Relaxed structures from a DFT study of an adatom of P on free-standing monolayer 2H-MoTe2

They can include metastable forms and reference structures, such as a clean host or a free molecule. Learned potentials proposed many of the starting structures, and made any amorphous part.

A slab (Mo36PTe72, charge -1), relaxed in rev-vdW-DF2:
109
Lattice="21.2289 0 0 -10.6145 18.3848 0 0 0 20" pbc="T T F"
Te 7.067 2.038 7.113
Te 10.613 2.039 7.106
Te 14.153 2.039 7.107
Te 17.698 2.038 7.116
Te -0.002 2.065 7.064
Te 3.538 2.065 7.062
Te -1.768 5.114 7.104
Te 1.768 5.105 7.122
Te 5.304 5.115 7.102
Te 8.842 5.108 7.106
Te 12.383 5.107 7.114
Te 15.924 5.107 7.108
Te -3.535 8.173 7.119
Te 0.001 8.174 7.112
Te 3.535 8.174 7.112
Te 7.071 8.174 7.117
Te 10.611 8.173 7.106
Te 14.154 8.173 7.107
Te -5.301 11.233 7.103
Te -1.766 11.235 7.112
Te 1.768 11.235 7.122
Te 5.302 11.236 7.112
Te 8.837 11.233 7.103
Te 12.382 11.245 7.114
Te -7.058 14.287 7.063
Te -3.541 14.3 7.122
Te 0.001 14.295 7.112
Te 3.536 14.296 7.113
Te 7.076 14.3 7.122
Te 10.594 14.287 7.063
Te -8.846 17.363 7.127
Te -5.288 17.353 7.062
Te -1.764 17.358 7.102
Te 1.769 17.358 7.118
Te 5.301 17.358 7.104
Te 8.825 17.353 7.065
Mo 3.609 0.041 8.867
Mo 10.608 0 8.918
Mo 14.157 0 8.92
Mo 21.158 0.04 8.869
Mo 1.769 3.034 8.906
Mo -1.745 3.072 8.907
Mo 5.281 3.072 8.904
Mo 8.848 3.066 8.912
Mo 12.383 3.058 8.917
Mo 15.918 3.066 8.915
Mo -3.537 6.123 8.92
Mo -0.01 6.135 8.92
Mo 3.546 6.135 8.919
Mo 7.073 6.123 8.918
Mo 10.608 6.131 8.916
Mo 14.157 6.131 8.917
Mo -5.311 9.197 8.919
Mo -1.762 9.197 8.925
Mo 1.768 9.189 8.926
Mo 5.298 9.197 8.924
Mo 8.847 9.197 8.918
Mo 12.382 9.188 8.913
Mo -3.538 12.245 8.92
Mo 7.074 12.245 8.92
Mo -7.058 12.274 8.905
Mo -0.004 12.258 8.927
Mo 3.54 12.258 8.927
Mo 10.594 12.274 8.905
Mo 12.383 15.238 8.868
Mo -5.334 15.336 8.906
Mo -1.76 15.325 8.92
Mo 1.768 15.311 8.925
Mo 5.296 15.325 8.921
Mo 8.87 15.335 8.907
Mo -3.545 18.359 8.904
Mo 7.081 18.359 8.907
Te -8.845 17.363 10.619
Te 0.004 2.022 10.733
Te 3.534 2.022 10.732
Te 7.061 2.034 10.703
Te 10.609 2.042 10.726
Te 14.155 2.042 10.728
Te 17.704 2.034 10.706
Te -1.767 5.099 10.73
Te 1.769 5.088 10.712
Te 5.303 5.099 10.729
Te 8.842 5.103 10.726
Te 12.382 5.107 10.721
Te 15.923 5.103 10.728
Te -3.54 8.171 10.725
Te 0 8.168 10.737
Te 3.537 8.168 10.736
Te 7.076 8.17 10.724
Te 10.615 8.175 10.727
Te 14.15 8.175 10.727
Te -5.314 11.242 10.729
Te -1.772 11.237 10.737
Te 1.768 11.235 10.732
Te 5.308 11.237 10.736
Te 8.85 11.241 10.729
Te 12.383 11.251 10.704
Te -7.093 14.313 10.733
Te -3.556 14.309 10.711
Te -0.004 14.3 10.737
Te 3.54 14.3 10.737
Te 7.092 14.308 10.712
Te 10.63 14.312 10.732
Te -5.328 17.371 10.732
Te -1.779 17.365 10.729
Te 1.768 17.364 10.725
Te 5.314 17.364 10.731
Te 8.864 17.37 10.733
P -8.841 17.363 12.938
